Relaxed structures from a DFT study of randomly placed Co atoms on Al sites in CoAl (Pm-3m); 6.1 per 100 lattice sites, or 12% of the Al sites, begun with parallel moments

They can include metastable forms, forms that only their symmetry keeps from distorting, and reference structures, such as a clean host or a free molecule. Many lattices were held, and may come from another functional. Learned potentials proposed many of the starting structures, and made any amorphous part.

A periodic cell (93 Al and 119 Co atoms, net moment 43.2 μB), relaxed in PBEsol with the lattice free:
212
Lattice="0.0006 -11.2429 5.6333 2.8192 -5.6216 -11.2665 14.0908 2.8096 2.816" pbc="T T T"
Co 2.833 -5.622 -11.258
Co 4.23 -7.022 -9.858
Co 2.827 -8.426 -8.458
Co 5.638 -8.442 -8.475
Co 2.829 -5.619 -8.467
Co 5.642 -5.619 -8.463
Co 8.447 -5.62 -8.453
Co 11.271 -5.621 -8.446
Al 7.043 -9.832 -7.066
Al 4.242 -7.023 -7.07
Co 4.247 -12.679 -7.05
Al 4.222 -9.856 -7.036
Al 7.044 -7.025 -7.042
Al 9.85 -7.027 -7.04
Al 12.68 -7.024 -7.041
Al 4.236 -4.212 -7.046
Al 7.044 -4.21 -7.025
Al 9.863 -4.215 -7.05
Al 12.683 -4.214 -7.043
Al 15.526 -4.193 -7.045
Co 8.467 -2.805 -5.651
Co 2.83 -14.06 -5.637
Co 5.649 -14.043 -5.639
Co 2.829 -11.258 -5.641
Co 5.64 -11.26 -5.643
Co 8.456 -11.259 -5.647
Co 11.264 -11.255 -5.645
Co 2.825 -8.428 -5.636
Co 5.638 -8.428 -5.634
Co 8.451 -8.432 -5.632
Co 11.27 -8.432 -5.631
Co 14.088 -8.435 -5.633
Co 2.825 -5.619 -5.635
Co 5.655 -5.6 -5.619
Co 8.44 -5.598 -5.619
Co 11.269 -5.62 -5.63
Co 14.089 -5.62 -5.631
Co 2.818 -2.812 -5.629
Co 5.636 -2.802 -5.638
Co 11.27 -2.809 -5.636
Co 14.102 -2.803 -5.648
Al 9.849 -12.654 -4.258
Al 4.255 -12.649 -4.251
Al 15.508 -1.406 -4.256
Al 4.218 -15.476 -4.227
Al 9.859 -15.453 -4.22
Al 7.047 -15.431 -4.224
Al 12.678 -12.652 -4.231
Co 7.057 -12.64 -4.244
Al 7.044 -9.863 -4.235
Al 4.232 -9.841 -4.227
Al 9.862 -9.842 -4.204
Al 12.681 -9.847 -4.225
Al 15.524 -9.843 -4.227
Al 4.236 -7.022 -4.227
Al 7.048 -6.998 -4.224
Al 9.856 -7.025 -4.222
Al 12.676 -7.03 -4.219
Al 15.506 -7.03 -4.229
Al 1.414 -4.212 -4.228
Al 4.253 -4.211 -4.222
Al 9.841 -4.209 -4.221
Al 12.677 -4.207 -4.223
Al 15.504 -4.214 -4.23
Co 7.063 -4.087 -4.206
Al 9.847 -1.405 -4.206
Al 12.686 -1.407 -4.232
Co 2.824 -14.056 -2.825
Co 11.274 -14.051 -2.817
Co 5.648 -14.033 -2.829
Co 8.452 -14.039 -2.825
Co 14.097 -14.05 -2.809
Co 5.644 -11.251 -2.822
Co 8.451 -11.251 -2.827
Co 14.097 -11.254 -2.813
Co 2.819 -11.242 -2.819
Co 11.265 -11.242 -2.814
Co 2.823 -8.435 -2.818
Co 5.641 -8.433 -2.822
Co 8.452 -8.444 -2.818
Co 11.258 -8.447 -2.807
Co 14.093 -8.439 -2.819
Co 2.821 -5.622 -2.821
Co 5.651 -5.599 -2.829
Co 8.446 -5.599 -2.822
Co 11.268 -5.619 -2.814
Co 14.092 -5.622 -2.817
Co 2.816 -2.811 -2.816
Co 5.624 -2.808 -2.801
Co 8.483 -2.788 -2.781
Co 11.26 -2.792 -2.804
Co 14.096 -2.808 -2.817
Co 15.534 -12.652 -1.428
Al 4.222 -12.642 -1.411
Al 7.047 -12.648 -1.412
Al 9.869 -12.617 -1.412
Al 12.705 -12.647 -1.41
Co 9.829 -9.872 -1.404
Al 15.505 -9.868 -1.413
Al 1.418 -9.834 -1.374
Al 4.24 -9.842 -1.4
Al 7.062 -9.839 -1.402
Al 12.657 -9.842 -1.409
Al 9.854 -7.051 -1.413
Al 1.407 -7.032 -1.411
Al 4.235 -7.022 -1.393
Al 7.048 -7.028 -1.412
Al 12.678 -7.034 -1.408
Al 15.507 -7.035 -1.413
Al 1.409 -4.214 -1.41
Al 4.222 -4.221 -1.378
Al 7.047 -4.21 -1.425
Al 9.868 -4.195 -1.398
Al 12.678 -4.213 -1.409
Al 15.505 -4.218 -1.411
Al 1.418 -1.409 -1.378
Al 4.222 -1.404 -1.398
Al 7.052 -1.407 -1.416
Al 12.659 -1.401 -1.411
Co 9.846 -1.293 -1.418
Co 5.652 -11.268 0.015
Co 8.445 -11.255 0.014
Co 14.108 -11.255 -0.017
Co 2.818 -11.232 0.018
Co 11.267 -11.235 -0.003
Co 2.831 -8.416 0.02
Co 5.626 -8.411 0.016
Co 8.46 -8.444 -0.004
Co 11.256 -8.447 -0.01
Co 14.098 -8.433 -0.004
Co 2.807 -5.629 -0.007
Co 5.644 -5.627 0.001
Co 8.457 -5.623 -0.001
Co 11.27 -5.625 -0.002
Co 14.093 -5.628 -0.003
Co 2.82 -2.826 0.031
Co 5.617 -2.833 0.022
Co 8.464 -2.791 -0.009
Co 11.259 -2.789 -0.011
Co 14.09 -2.811 -0.006
Co 2.817 -0.003 0.013
Co 5.633 -0.004 0.009
Co 8.433 0.001 0.013
Co 11.279 0.002 0.004
Co 14.097 0 -0.003
Co 7.063 -12.75 1.41
Al 1.412 -12.622 1.414
Al 4.248 -12.65 1.412
Al 7.03 -9.854 1.402
Co 1.426 -9.801 1.431
Al 4.218 -9.82 1.406
Al 9.86 -9.839 1.411
Al 12.696 -9.833 1.406
Al 15.505 -9.838 1.41
Al 1.425 -7.048 1.426
Al 7.034 -7.034 1.433
Al 9.861 -7.032 1.413
Al 12.676 -7.039 1.411
Co 4.218 -6.932 1.429
Co 4.215 -4.341 1.435
Al 1.425 -4.203 1.41
Al 7.033 -4.215 1.403
Al 9.856 -4.216 1.408
Al 12.676 -4.216 1.404
Al 4.205 -1.429 1.409
Al 7.035 -1.413 1.413
Al 9.86 -1.398 1.386
Al 12.685 -1.404 1.412
Al 9.861 1.408 1.382
Al 12.687 1.41 1.405
Co 5.651 -11.267 2.803
Co 8.42 -11.257 2.786
Co 2.816 -11.239 2.81
Co 11.283 -11.241 2.805
Co 14.1 -11.245 2.817
Co 11.26 -8.453 2.831
Co 2.836 -8.417 2.801
Co 5.624 -8.414 2.809
Co 8.453 -8.446 2.837
Co 14.106 -8.421 2.832
Co 0.007 -5.634 2.82
Co 2.793 -5.637 2.841
Co 5.656 -5.633 2.833
Co 8.452 -5.63 2.825
Co 11.272 -5.625 2.819
Co 14.091 -5.627 2.82
Co 5.624 -2.827 2.804
Co 8.454 -2.808 2.822
Co 11.268 -2.809 2.817
Co 14.09 -2.814 2.816
Co 11.272 0.003 2.82
Co 14.096 0 2.826
Co 9.836 -9.955 4.204
Al 4.237 -9.853 4.22
Al 1.421 -9.813 4.197
Al 7.053 -9.819 4.22
Al 12.665 -9.839 4.225
Al 9.842 -7.057 4.224
Al 4.232 -7.029 4.226
Co 7.028 -7.041 4.22
Al 12.7 -7.032 4.228
Al 7.048 -4.234 4.23
Al 9.86 -4.223 4.225
Al 12.681 -4.217 4.224
Al 12.686 -1.405 4.229
Co 5.633 -8.421 5.625
Co 8.455 -8.447 5.608
Co 11.259 -8.449 5.614
Co 14.106 -8.423 5.627
Co 11.27 -5.626 5.629
Co 14.098 -5.622 5.629
Al 12.678 -7.037 7.059

A periodic cell (93 Al and 119 Co atoms, net moment 43.8 μB), relaxed in PBEsol with the lattice free:
212
Lattice="-2.8133 5.6473 -11.2663 2.8127 -11.2875 -5.6294 -14.0727 -2.8247 0.001" pbc="T T T"
Al -12.655 -7.051 -15.466
Al -7.036 -7.077 -15.464
Al -4.225 -7.051 -15.489
Al -9.848 -7.049 -15.49
Al -7.046 -4.237 -15.505
Al -4.23 -4.217 -15.504
Al -1.409 -4.231 -15.495
Co -11.255 -8.461 -14.074
Co -8.429 -8.474 -14.088
Co -14.059 -5.655 -14.07
Co -8.441 -5.653 -14.071
Co -5.644 -5.655 -14.07
Co -11.253 -5.648 -14.067
Co -2.818 -5.642 -14.078
Co 0.009 -5.634 -14.074
Co -14.067 -2.824 -14.077
Co -11.244 -2.811 -14.066
Co -8.454 -2.808 -14.065
Co -5.648 -2.835 -14.076
Co -2.812 -2.828 -14.08
Co -4.241 -1.403 -12.786
Al -12.665 -9.852 -12.67
Al -9.848 -9.885 -12.676
Co -12.639 -7.057 -12.656
Al -9.843 -7.062 -12.659
Co -7.059 -7.068 -12.67
Al -4.256 -7.058 -12.677
Al -1.413 -7.053 -12.674
Al -12.662 -4.257 -12.67
Al -7.043 -4.258 -12.671
Al -9.847 -4.205 -12.675
Al -4.225 -4.213 -12.679
Al -1.381 -4.233 -12.671
Al -15.477 -1.407 -12.672
Al -12.641 -1.396 -12.671
Co -9.843 -1.37 -12.66
Al -7.04 -1.398 -12.673
Al -1.43 -1.41 -12.677
Co -7.058 1.409 -12.677
Al -4.244 1.397 -12.676
Co -11.252 -8.46 -11.267
Co -8.44 -8.466 -11.271
Co -5.64 -8.465 -11.269
Co -2.816 -8.464 -11.267
Co -0.003 -8.464 -11.263
Co -14.066 -5.651 -11.27
Co -11.245 -5.663 -11.27
Co -8.444 -5.661 -11.272
Co -5.639 -5.651 -11.274
Co -2.82 -5.642 -11.272
Co 0.003 -5.634 -11.268
Co -14.07 -2.825 -11.267
Co -11.247 -2.815 -11.273
Co -8.451 -2.811 -11.273
Co -5.62 -2.808 -11.287
Co -2.833 -2.808 -11.29
Co -14.064 0.003 -11.27
Co -11.248 0.008 -11.271
Co -8.445 0.007 -11.275
Co -5.63 -0.005 -11.296
Co -2.829 -0.008 -11.288
Co -14.057 2.818 -11.275
Co -11.253 2.82 -11.273
Co -8.443 2.817 -11.275
Co -5.639 2.819 -11.277
Co -2.816 2.826 -11.269
Al -9.847 -9.853 -9.851
Al -12.642 -7.057 -9.878
Co -9.835 -7.069 -9.878
Al -7.058 -7.057 -9.879
Al -1.409 -7.051 -9.855
Al -4.227 -7.049 -9.863
Al -9.847 -4.258 -9.86
Al -12.659 -4.235 -9.86
Al -7.034 -4.225 -9.863
Al -4.227 -4.23 -9.864
Al -1.415 -4.224 -9.862
Al -12.665 -1.415 -9.855
Al -9.849 -1.396 -9.877
Al -7.032 -1.413 -9.856
Al -4.225 -1.407 -9.891
Al -1.411 -1.412 -9.865
Al -15.473 1.414 -9.86
Al -12.642 1.412 -9.878
Co -9.851 1.411 -9.896
Al -7.056 1.412 -9.883
Al -4.228 1.412 -9.864
Al -1.411 1.409 -9.866
Al -4.228 4.241 -9.863
Al -12.671 -9.88 -9.848
Al -7.032 -9.877 -9.829
Al -4.224 -9.872 -9.835
Co -11.254 -8.46 -8.451
Co -11.249 -5.658 -8.455
Co -8.444 -5.652 -8.455
Co -8.446 -2.821 -8.45
Co -0.001 -2.82 -8.45
Co -11.247 0.003 -8.458
Co -8.453 0.008 -8.459
Co -5.627 0 -8.453
Co -2.819 -0.001 -8.453
Co -8.461 2.813 -8.454
Co -5.633 2.821 -8.453
Co -2.814 2.826 -8.451
Co -11.257 -11.286 -8.441
Co -8.429 -11.278 -8.432
Co -5.618 -11.284 -8.435
Co -8.432 -8.466 -8.442
Co -5.617 -8.467 -8.442
Co -2.821 -8.458 -8.447
Co -0.023 -8.471 -8.434
Co -5.633 -5.641 -8.45
Co -2.817 -5.638 -8.448
Co -0.007 -5.637 -8.447
Co -14.075 -2.825 -8.445
Co -11.252 -2.825 -8.449
Co -5.622 -2.817 -8.446
Co -2.824 -2.814 -8.45
Co -14.076 -0.004 -8.448
Al -9.848 -7.059 -7.065
Al -9.849 1.427 -7.064
Al -9.851 -12.698 -7.033
Al -9.823 -9.875 -7.038
Co -6.961 -9.871 -7.045
Co -4.201 -9.87 -7.036
Co -1.503 -9.876 -7.035
Al 1.37 -9.866 -7.032
Al -12.672 -7.061 -7.035
Al -7.032 -7.077 -7.036
Al -4.221 -7.07 -7.037
Al -1.413 -7.069 -7.012
Al 1.402 -7.054 -7.037
Al -12.661 -4.239 -7.041
Al -9.848 -4.238 -7.04
Al -7.035 -4.234 -7.041
Al -4.219 -4.236 -7.032
Al -1.415 -4.229 -7.033
Al -12.659 -1.41 -7.04
Al -9.849 -1.406 -7.042
Al -7.038 -1.406 -7.042
Al -4.223 -1.405 -7.012
Al -1.413 -1.411 -7.036
Al -7.035 1.407 -7.04
Al -4.223 1.411 -7.04
Al -1.412 1.412 -7.037
Co -11.256 -11.289 -5.63
Co -8.429 -11.277 -5.643
Co -5.618 -11.279 -5.641
Co -2.828 -11.287 -5.631
Co -0.023 -11.276 -5.644
Co -11.257 -8.47 -5.631
Co -8.43 -8.475 -5.637
Co -5.62 -8.469 -5.634
Co -2.813 -8.459 -5.616
Co -0.038 -8.462 -5.621
Co -0.017 -5.656 -5.61
Co -11.255 -5.646 -5.628
Co -8.444 -5.647 -5.632
Co -5.63 -5.641 -5.631
Co -2.807 -5.649 -5.615
Co -14.071 -2.825 -5.627
Co -11.252 -2.826 -5.627
Co -8.445 -2.823 -5.633
Co -5.621 -2.812 -5.624
Co -2.83 -2.809 -5.616
Co -0.004 -2.816 -5.627
Co -14.072 -0.004 -5.63
Co -11.252 0 -5.628
Co -8.442 0.001 -5.63
Co -5.619 -0.004 -5.621
Co -2.826 -0.003 -5.619
Al -9.846 -9.879 -4.217
Al -7.033 -9.878 -4.243
Al -12.66 -7.053 -4.22
Al -9.845 -7.064 -4.225
Al -7.033 -7.057 -4.2
Al 1.384 -7.062 -4.221
Al -4.206 -7.05 -4.219
Al -1.412 -4.251 -4.221
Al -12.666 -4.234 -4.216
Al -9.846 -4.236 -4.194
Al -7.037 -4.233 -4.224
Al -4.231 -4.204 -4.206
Al -12.655 -1.409 -4.214
Al -9.844 -1.411 -4.217
Al -7.012 -1.417 -4.225
Co -4.233 -1.407 -4.18
Al -1.443 -1.407 -4.213
Al -4.224 1.393 -4.2
Al -1.411 1.413 -4.217
Co -1.43 -7.057 -4.114
Co -11.242 -5.64 -2.802
Co -8.438 -5.647 -2.802
Co -5.633 -5.645 -2.803
Co -2.842 -5.627 -2.808
Co 0.006 -5.633 -2.816
Co -14.072 -2.82 -2.809
Co -11.24 -2.834 -2.797
Co -8.444 -2.828 -2.804
Co -5.623 -2.825 -2.803
Co -2.834 -2.823 -2.805
Co -0.003 -2.816 -2.814
Co -5.633 -0.001 -2.806
Co -2.84 0.011 -2.798
Al -12.637 -4.236 -1.405
Co -9.81 -4.242 -1.388
Al -7.036 -4.247 -1.392
Al -9.847 -1.407 -1.406
Al -7.038 -1.392 -1.403
Al -4.225 -1.411 -1.422
Al -1.407 -1.408 -1.406
Co -14.071 -2.822 -0.002

A periodic cell (93 Al and 119 Co atoms, net moment 43.3 μB), relaxed in PBEsol with the lattice free:
212
Lattice="0.0005 -5.6143 11.2873 -8.4282 8.4268 5.646 -11.2398 -8.4275 -2.8254" pbc="T T T"
Al -12.641 -7.004 -1.426
Al -9.812 -7.026 -1.429
Co -11.274 -8.425 0.003
Co -14.046 -5.649 -0.003
Co -11.264 -5.647 0.006
Co -8.422 -5.618 -0.01
Co -8.409 -2.801 -0.011
Co -5.619 -2.814 0.017
Co -12.758 -7.131 1.401
Al -9.864 -7.026 1.402
Al -15.449 -4.245 1.41
Al -12.647 -4.246 1.384
Al -9.833 -4.218 1.402
Al -7.021 -4.208 1.425
Al -4.208 -4.213 1.4
Al -12.647 -1.405 1.411
Al -9.832 -1.405 1.405
Al -7.02 -1.401 1.4
Al -4.221 -1.416 1.388
Al -1.396 -1.414 1.4
Al -4.225 1.408 1.402
Co -2.809 -0.008 2.736
Co -11.271 -8.425 2.809
Co -8.43 -8.419 2.813
Co -14.047 -5.642 2.813
Co -11.264 -5.641 2.8
Co -8.428 -5.621 2.818
Co -5.616 -5.616 2.82
Co -16.857 -2.811 2.82
Co -14.05 -2.812 2.818
Co -11.241 -2.815 2.816
Co -8.427 -2.806 2.826
Co -5.587 -2.785 2.845
Co -2.811 -2.781 2.833
Co -16.858 0.011 2.822
Co -14.052 0.009 2.823
Co -11.239 0.001 2.819
Co -8.427 -0.002 2.823
Co -5.584 -0.003 2.836
Co -8.439 2.825 2.816
Co -5.591 2.785 2.836
Al -12.635 -9.843 4.242
Al -9.841 -9.829 4.226
Al -12.636 -7.013 4.234
Al -9.84 -7.023 4.226
Al -7.022 -7.019 4.23
Al -15.454 -4.214 4.227
Al -12.647 -4.218 4.224
Al -9.839 -4.222 4.222
Al -7.013 -4.206 4.232
Al -18.269 -1.405 4.235
Al -15.455 -1.375 4.229
Al -12.646 -1.402 4.227
Al -9.832 -1.404 4.228
Al -6.987 -1.401 4.235
Co -4.1 -1.299 4.238
Co -1.522 -1.303 4.239
Co -4.095 1.3 4.227
Co -15.453 1.427 4.216
Al -12.667 1.439 4.225
Al -9.836 1.41 4.226
Al -6.994 1.402 4.227
Al -9.858 4.218 4.209
Al -7.014 4.207 4.236
Co -12.675 4.301 4.218
Al -4.205 -4.19 4.257
Co -11.238 -11.241 5.648
Co -8.434 -8.423 5.639
Co -11.237 -5.616 5.648
Co -8.429 -5.615 5.642
Co -5.611 -5.613 5.637
Co -16.863 -2.809 5.643
Co -14.052 -2.809 5.64
Co -11.237 -2.812 5.64
Co -8.428 -2.809 5.64
Co -5.582 -2.796 5.637
Co -2.816 -2.79 5.646
Co -0.03 -2.784 5.631
Co -16.855 0.01 5.637
Co -14.051 0.011 5.631
Co -11.241 0.004 5.635
Co -8.429 0.002 5.636
Co -5.589 0 5.636
Co -14.045 2.828 5.625
Co -11.253 2.831 5.622
Co -8.429 2.809 5.638
Co -5.596 2.785 5.63
Co -11.253 5.62 5.624
Co -8.427 5.616 5.638
Co -14.049 -8.424 5.656
Co -11.234 -8.426 5.654
Co -14.05 -5.614 5.653
Co -2.811 -0.001 5.734
Al -6.984 -4.204 7.048
Al -15.46 -1.399 7.048
Al -12.645 -1.398 7.047
Al -15.451 1.412 7.02
Al -12.641 1.413 7.047
Al -9.841 1.413 7.047
Al -7.023 1.405 7.049
Al -9.832 -9.853 7.058
Al -12.646 -9.832 7.078
Al -15.451 -7.024 7.063
Al -12.644 -7.024 7.06
Al -9.833 -7.027 7.065
Al -7.027 -7.015 7.065
Al -4.194 -6.995 7.056
Al -15.457 -4.211 7.056
Al -12.642 -4.211 7.056
Al -9.822 -4.217 7.061
Co -4.196 -4.224 7.056
Al -1.438 -4.242 7.058
Al -18.298 -1.395 7.05
Al -9.831 -1.401 7.052
Al -7.017 -1.401 7.051
Al -4.222 -1.439 7.064
Al -4.222 1.413 7.057
Al -9.839 4.22 7.051
Al -7.027 4.215 7.055
Co -5.623 -8.43 8.425
Co -11.235 -11.239 8.465
Co -8.43 -11.235 8.472
Co -14.042 -8.435 8.48
Co -11.243 -8.433 8.477
Co -8.415 -8.418 8.476
Co -16.863 -5.613 8.468
Co -14.046 -5.613 8.473
Co -11.238 -5.617 8.472
Co -8.409 -5.626 8.474
Co -5.6 -5.618 8.459
Co -2.822 -5.645 8.46
Co -16.864 -2.804 8.461
Co -14.049 -2.805 8.464
Co -11.235 -2.804 8.462
Co -8.425 -2.806 8.465
Co -5.611 -2.813 8.473
Co -2.812 -2.815 8.472
Co -14.051 0.003 8.459
Co -11.236 0.001 8.459
Co -8.432 0.005 8.462
Co -5.62 0.006 8.472
Co -11.236 2.813 8.467
Co -8.434 2.812 8.466
Co -5.623 2.812 8.472
Co -8.455 5.639 8.481
Co -12.643 -9.865 9.885
Al -9.859 -9.83 9.886
Al -7 -9.817 9.872
Co -4.292 -7.089 9.863
Al -15.458 -7.019 9.882
Al -12.641 -7.045 9.881
Al -9.801 -7.022 9.877
Co -6.916 -7.044 9.86
Al -18.28 -4.206 9.892
Al -15.457 -4.208 9.878
Al -12.636 -4.207 9.883
Al -9.826 -4.211 9.881
Al -7.023 -4.236 9.883
Al -4.208 -4.236 9.853
Al -1.387 -4.218 9.876
Al -15.458 -1.401 9.876
Al -12.645 -1.402 9.875
Al -9.832 -1.399 9.901
Al -7.021 -1.407 9.876
Al -4.213 -1.403 9.881
Al -12.643 1.41 9.872
Al -9.834 1.408 9.903
Al -7.026 1.409 9.881
Al -9.839 4.242 9.881
Al -7.04 4.219 9.887
Co -14.043 -8.434 11.286
Co -11.246 -8.431 11.283
Co -16.863 -5.603 11.288
Co -14.048 -5.609 11.286
Co -11.235 -5.616 11.286
Co -8.41 -5.631 11.279
Co -5.612 -5.627 11.277
Co -2.83 -5.638 11.259
Co -16.866 -2.815 11.289
Co -14.05 -2.806 11.285
Co -11.226 -2.789 11.299
Co -8.438 -2.787 11.304
Co -5.618 -2.806 11.287
Co -2.811 -2.808 11.284
Co -14.049 0.003 11.282
Co -11.246 0.002 11.276
Co -8.424 0 11.291
Co -5.619 0.002 11.295
Co -11.232 2.796 11.299
Co -8.445 2.8 11.302
Al -15.45 -7.023 12.693
Co -18.269 -4.208 12.713
Al -15.476 -4.206 12.723
Al -12.642 -4.206 12.699
Al -9.83 -4.182 12.698
Al -7.02 -4.212 12.701
Al -15.46 -1.405 12.687
Al -12.618 -1.402 12.706
Al -7.035 -1.407 12.709
Al -4.193 -1.406 12.703
Co -9.848 -1.287 12.721
Co -9.847 1.315 12.72
Al -7.05 1.408 12.705
Co -19.664 -5.612 14.103
Co -14.045 -2.789 14.117
Co -11.241 -2.777 14.108
Co -11.265 0.016 14.125
Co -8.412 0.004 14.127
Co -5.613 -0.001 14.114
Co -8.437 2.808 14.112
Al -9.852 1.408 15.502
Al -7.019 1.439 15.525
